Relaxed structures from a DFT study of gaseous La(SH)3; name: tris(sulfanyl)lanthanum

They can include metastable forms and fragments. An ion may have rearranged or come apart. Learned potentials proposed many of the starting structures.

The neutral form of La(SH)3 (3 H, 1 La and 3 S atoms, singlet), relaxed in ωB97X-D3(BJ):
7
pbc="F F F"
La 0 -0.001 -0.004
S 1.183 2.318 0.653
H 2.307 1.678 1.016
S 1.349 -2.31 0.244
H 0.287 -3.01 -0.189
S -2.524 -0.005 -0.922
H -2.601 1.33 -0.796

The cation of La(SH)3 (3 H, 1 La and 3 S atoms, charge +1, doublet), relaxed in ωB97X-D3(BJ):
7
pbc="F F F"
La -1.57 0.287 0.233
S 0.934 1.112 0.969
H 0.799 1.053 2.302
S 0.235 -1.591 1.094
H 0.782 -1.747 -0.122
S -1.239 0.292 -2.335
H 0.059 0.595 -2.143

The anion of La(SH)3 (3 H, 1 La and 3 S atoms, charge -1, doublet), relaxed in ωB97X-D3(BJ):
7
pbc="F F F"
La -0.207 -0.103 -0.121
S 1.543 -2.174 0.398
H 2.499 -1.235 0.49
S -2.842 -0.58 0.502
H -2.942 -0.614 -0.846
S 0.962 2.312 0.463
H 0.988 2.395 -0.887
